Relaxed structures from a DFT study of SiH2 adsorbed on Co/Si-terminated CoSi(100)

They can include metastable forms and reference structures, such as a clean host or a free molecule. Learned potentials proposed many of the starting structures, and made any amorphous part.

A slab (Co48H2Si49), relaxed in rev-vdW-DF2 with the first 48 atoms held:
99
Lattice="12.4992 0 0 -3.1248 9.3744 0 0 0 22.5" pbc="T T F"
Co 0 2.219 6
Co 6.25 2.219 6
Co 3.125 5.344 6
Co 9.374 5.344 6
Co 0 8.469 6
Co 6.25 8.469 6
Si 0.983 0 6.055
Si 7.232 0 6.055
Si 4.107 3.125 6.055
Si 10.357 3.125 6.055
Si 0.983 6.25 6.055
Si 7.232 6.25 6.055
Si 4.687 0.58 6.874
Si 10.937 0.58 6.874
Co 2.468 1.562 6.929
Co 8.718 1.562 6.929
Si 1.562 3.704 6.874
Si 7.812 3.704 6.874
Co -0.657 4.687 6.929
Co 5.593 4.687 6.929
Si -1.562 6.829 6.874
Si 4.687 6.829 6.874
Co 2.468 7.812 6.929
Co 8.718 7.812 6.929
Co 4.687 2.468 8.21
Co 10.937 2.468 8.21
Co 1.562 5.593 8.21
Co 7.812 5.593 8.21
Co -1.562 8.718 8.21
Co 4.687 8.718 8.21
Si 0.58 1.562 8.264
Si 6.829 1.562 8.264
Si 3.704 4.687 8.264
Si 9.954 4.687 8.264
Si 0.58 7.812 8.264
Si 6.829 7.812 8.264
Co 5.344 0 9.139
Co 11.594 0 9.139
Si 3.125 0.983 9.084
Si 9.374 0.983 9.084
Co 2.219 3.125 9.139
Co 8.469 3.125 9.139
Si 0 4.107 9.084
Si 6.25 4.107 9.084
Co -0.906 6.25 9.139
Co 5.344 6.25 9.139
Si 3.125 7.232 9.084
Si 9.374 7.232 9.084
Co 0.015 2.213 10.426
Co 6.263 2.219 10.426
Co 3.136 5.345 10.424
Co 9.384 5.335 10.423
Co 0.015 8.473 10.422
Co 6.261 8.469 10.424
Si 0.981 0.001 10.493
Si 7.235 0.005 10.494
Si 4.108 3.131 10.484
Si 10.361 3.12 10.494
Si 7.23 6.249 10.492
Si 0.985 6.251 10.485
Si 4.699 0.575 11.303
Si 10.945 0.571 11.304
Co 8.744 1.538 11.313
Si 1.578 3.688 11.314
Si 7.817 3.695 11.309
Co -0.633 4.651 11.309
Co 5.612 4.669 11.313
Si -1.557 6.797 11.297
Si 4.691 6.838 11.297
Co 2.478 7.804 11.315
Co 8.728 7.785 11.309
Co 2.483 1.548 11.36
Co 4.789 2.493 12.611
Co 11.001 2.495 12.621
Co 1.6 5.605 12.599
Co 7.857 5.617 12.608
Co -1.552 8.68 12.595
Co 4.725 8.744 12.621
Si 3.722 4.731 12.777
Si 9.98 4.671 12.832
Si 0.631 7.74 12.848
Si 6.893 1.543 12.855
Si 0.612 1.55 12.854
Si 6.857 7.803 12.851
Si 3.118 0.73 13.434
Co 8.47 3.079 13.414
Co -0.909 6.168 13.415
Co 5.318 6.218 13.402
Co 8.463 9.325 13.402
Co 2.18 9.368 13.441
Si 9.477 0.955 13.481
Co 2.299 3.064 13.503
Si 0.113 4.064 13.477
Si 6.35 4.092 13.499
Si 3.199 7.226 13.501
Si 9.449 7.171 13.474
Si 4.074 2.403 14.716
H 2.611 3.328 15.043
H 4.648 2.407 16.089

A slab (Co48H2Si49), relaxed in rev-vdW-DF2 with the first 48 atoms held:
99
Lattice="12.4992 0 0 -3.1248 9.3744 0 0 0 22.5" pbc="T T F"
Co 0 2.219 6
Co 6.25 2.219 6
Co 3.125 5.344 6
Co 9.374 5.344 6
Co 0 8.469 6
Co 6.25 8.469 6
Si 0.983 0 6.055
Si 7.232 0 6.055
Si 4.107 3.125 6.055
Si 10.357 3.125 6.055
Si 0.983 6.25 6.055
Si 7.232 6.25 6.055
Si 4.687 0.58 6.874
Si 10.937 0.58 6.874
Co 2.468 1.562 6.929
Co 8.718 1.562 6.929
Si 1.562 3.704 6.874
Si 7.812 3.704 6.874
Co -0.657 4.687 6.929
Co 5.593 4.687 6.929
Si -1.562 6.829 6.874
Si 4.687 6.829 6.874
Co 2.468 7.812 6.929
Co 8.718 7.812 6.929
Co 4.687 2.468 8.21
Co 10.937 2.468 8.21
Co 1.562 5.593 8.21
Co 7.812 5.593 8.21
Co -1.562 8.718 8.21
Co 4.687 8.718 8.21
Si 0.58 1.562 8.264
Si 6.829 1.562 8.264
Si 3.704 4.687 8.264
Si 9.954 4.687 8.264
Si 0.58 7.812 8.264
Si 6.829 7.812 8.264
Co 5.344 0 9.139
Co 11.594 0 9.139
Si 3.125 0.983 9.084
Si 9.374 0.983 9.084
Co 2.219 3.125 9.139
Co 8.469 3.125 9.139
Si 0 4.107 9.084
Si 6.25 4.107 9.084
Co -0.906 6.25 9.139
Co 5.344 6.25 9.139
Si 3.125 7.232 9.084
Si 9.374 7.232 9.084
Co 0.015 2.217 10.428
Co 6.253 2.22 10.43
Co 9.385 5.338 10.422
Co 3.137 5.354 10.435
Co 0.01 8.464 10.417
Co 6.264 8.46 10.418
Si 7.234 0 10.485
Si 4.101 3.129 10.495
Si 10.361 3.128 10.488
Si 7.231 6.246 10.493
Si 0.988 6.257 10.503
Si -2.143 9.373 10.487
Si 4.676 0.577 11.314
Si 10.94 0.567 11.299
Co 2.489 1.538 11.323
Co 8.751 1.535 11.29
Si 1.575 3.706 11.309
Si 7.817 3.697 11.3
Co -0.633 4.659 11.312
Co 5.608 4.652 11.328
Si -1.554 6.802 11.296
Si 4.699 6.817 11.306
Co 8.734 7.785 11.308
Co 2.468 7.826 11.357
Co 10.974 2.494 12.606
Co 1.611 5.634 12.63
Co 7.857 5.611 12.605
Co -1.55 8.694 12.596
Co 4.75 8.732 12.593
Co 4.757 2.461 12.653
Si 6.907 1.53 12.782
Si 0.573 1.569 12.816
Si 3.735 4.688 12.849
Si 9.983 4.671 12.846
Si 6.864 7.794 12.841
Si 0.613 7.793 12.859
Co 2.209 3.086 13.403
Co 8.461 3.068 13.397
Co -0.912 6.191 13.407
Co 5.342 6.202 13.414
Co 8.459 9.323 13.401
Si 2.947 0.871 13.506
Si 9.471 0.949 13.473
Si 0.103 4.075 13.477
Si 6.352 4.069 13.501
Si 3.237 7.205 13.505
Si 9.454 7.174 13.47
Co 2.276 9.322 13.512
Si 4.665 1.673 14.764
H 5.585 0.225 15.068
H 4.705 2.213 16.15

A slab (Co48H2Si49), relaxed in rev-vdW-DF2 with the first 48 atoms held:
99
Lattice="12.4992 0 0 -3.1248 9.3744 0 0 0 22.5" pbc="T T F"
Co 0 2.219 6
Co 6.25 2.219 6
Co 3.125 5.344 6
Co 9.374 5.344 6
Co 0 8.469 6
Co 6.25 8.469 6
Si 0.983 0 6.055
Si 7.232 0 6.055
Si 4.107 3.125 6.055
Si 10.357 3.125 6.055
Si 0.983 6.25 6.055
Si 7.232 6.25 6.055
Si 4.687 0.58 6.874
Si 10.937 0.58 6.874
Co 2.468 1.562 6.929
Co 8.718 1.562 6.929
Si 1.562 3.704 6.874
Si 7.812 3.704 6.874
Co -0.657 4.687 6.929
Co 5.593 4.687 6.929
Si -1.562 6.829 6.874
Si 4.687 6.829 6.874
Co 2.468 7.812 6.929
Co 8.718 7.812 6.929
Co 4.687 2.468 8.21
Co 10.937 2.468 8.21
Co 1.562 5.593 8.21
Co 7.812 5.593 8.21
Co -1.562 8.718 8.21
Co 4.687 8.718 8.21
Si 0.58 1.562 8.264
Si 6.829 1.562 8.264
Si 3.704 4.687 8.264
Si 9.954 4.687 8.264
Si 0.58 7.812 8.264
Si 6.829 7.812 8.264
Co 5.344 0 9.139
Co 11.594 0 9.139
Si 3.125 0.983 9.084
Si 9.374 0.983 9.084
Co 2.219 3.125 9.139
Co 8.469 3.125 9.139
Si 0 4.107 9.084
Si 6.25 4.107 9.084
Co -0.906 6.25 9.139
Co 5.344 6.25 9.139
Si 3.125 7.232 9.084
Si 9.374 7.232 9.084
Co 0.011 2.221 10.425
Co 6.273 2.222 10.415
Co 3.136 5.349 10.413
Co 9.381 5.337 10.429
Co 0.007 8.462 10.421
Co 6.267 8.471 10.426
Si 0.979 0.004 10.503
Si 7.24 0.006 10.49
Si 4.11 3.132 10.471
Si 10.36 3.123 10.502
Si 7.229 6.243 10.503
Si 0.98 6.251 10.482
Si 4.693 0.537 11.282
Si 10.954 0.577 11.306
Co 8.751 1.542 11.311
Co 2.466 1.557 11.337
Si 1.578 3.691 11.318
Si 7.808 3.693 11.323
Co -0.636 4.655 11.318
Co 5.607 4.659 11.343
Si -1.559 6.81 11.305
Si 4.703 6.845 11.293
Co 2.485 7.79 11.307
Co 8.729 7.783 11.314
Co 4.767 2.405 12.539
Co 11.017 2.501 12.634
Co 1.591 5.62 12.591
Co 7.841 5.607 12.626
Co -1.526 8.717 12.615
Co 4.736 8.76 12.615
Si 3.711 4.767 12.721
Si 6.883 1.546 12.835
Si 9.969 4.669 12.836
Si 0.65 1.565 12.912
Si 0.617 7.773 12.859
Si 6.861 7.806 12.866
Si 3.185 0.868 13.448
Co 8.454 3.072 13.426
Co -0.913 6.179 13.418
Co 5.306 6.241 13.399
Co 2.202 9.335 13.421
Co 8.476 9.333 13.398
Si 9.488 0.959 13.473
Co 2.347 3.095 13.518
Si 0.13 4.075 13.485
Si 3.205 7.229 13.482
Si 9.457 7.18 13.471
Si 6.294 4.088 13.598
Si 4.306 2.872 14.685
H 2.695 3.416 15.059
H 4.683 2.205 15.97

A slab (Co48H2Si49), relaxed in rev-vdW-DF2 with the first 48 atoms held:
99
Lattice="12.4992 0 0 -3.1248 9.3744 0 0 0 22.5" pbc="T T F"
Co 0 2.219 6
Co 6.25 2.219 6
Co 3.125 5.344 6
Co 9.374 5.344 6
Co 0 8.469 6
Co 6.25 8.469 6
Si 0.983 0 6.055
Si 7.232 0 6.055
Si 4.107 3.125 6.055
Si 10.357 3.125 6.055
Si 0.983 6.25 6.055
Si 7.232 6.25 6.055
Si 4.687 0.58 6.874
Si 10.937 0.58 6.874
Co 2.468 1.562 6.929
Co 8.718 1.562 6.929
Si 1.562 3.704 6.874
Si 7.812 3.704 6.874
Co -0.657 4.687 6.929
Co 5.593 4.687 6.929
Si -1.562 6.829 6.874
Si 4.687 6.829 6.874
Co 2.468 7.812 6.929
Co 8.718 7.812 6.929
Co 4.687 2.468 8.21
Co 10.937 2.468 8.21
Co 1.562 5.593 8.21
Co 7.812 5.593 8.21
Co -1.562 8.718 8.21
Co 4.687 8.718 8.21
Si 0.58 1.562 8.264
Si 6.829 1.562 8.264
Si 3.704 4.687 8.264
Si 9.954 4.687 8.264
Si 0.58 7.812 8.264
Si 6.829 7.812 8.264
Co 5.344 0 9.139
Co 11.594 0 9.139
Si 3.125 0.983 9.084
Si 9.374 0.983 9.084
Co 2.219 3.125 9.139
Co 8.469 3.125 9.139
Si 0 4.107 9.084
Si 6.25 4.107 9.084
Co -0.906 6.25 9.139
Co 5.344 6.25 9.139
Si 3.125 7.232 9.084
Si 9.374 7.232 9.084
Co 0.013 2.204 10.43
Co 6.259 2.232 10.43
Co 3.135 5.337 10.423
Co 9.389 5.342 10.441
Co 0.013 8.459 10.428
Co 6.24 8.471 10.384
Si 7.216 0.02 10.471
Si 4.106 3.131 10.508
Si 10.363 3.116 10.499
Si 0.989 6.24 10.504
Si 7.242 6.231 10.489
Si -2.141 9.368 10.501
Si 4.687 0.568 11.307
Si 10.958 0.573 11.305
Co 2.477 1.522 11.325
Co 8.729 1.556 11.287
Si 1.577 3.677 11.308
Si 7.815 3.699 11.322
Co -0.622 4.639 11.313
Co 5.613 4.683 11.344
Si -1.531 6.811 11.294
Si 4.672 6.811 11.306
Co 2.487 7.781 11.326
Co 8.745 7.792 11.334
Si 6.748 7.885 12.541
Co 10.973 2.427 12.632
Co 4.726 2.486 12.617
Co 1.646 5.595 12.621
Co -1.532 8.72 12.631
Co 4.683 8.777 12.574
Co 7.89 5.618 12.655
Si 6.848 1.571 12.848
Si 0.575 1.463 12.901
Si 10.025 4.626 12.85
Si 3.78 4.688 12.914
Si 0.622 7.79 12.86
Co 2.213 3.054 13.4
Co 8.448 3.092 13.432
Co -0.852 6.157 13.382
Co 2.213 9.32 13.413
Si 3.217 0.932 13.479
Si 9.384 0.969 13.461
Si 0.116 4.03 13.467
Si 6.331 4.075 13.529
Co 5.468 6.271 13.47
Si 9.58 7.093 13.495
Si 3.255 7.202 13.508
Co 8.313 9.107 13.602
Si 7.447 6.981 14.661
H 7.715 8.767 15.029
H 7.683 6.587 16.087
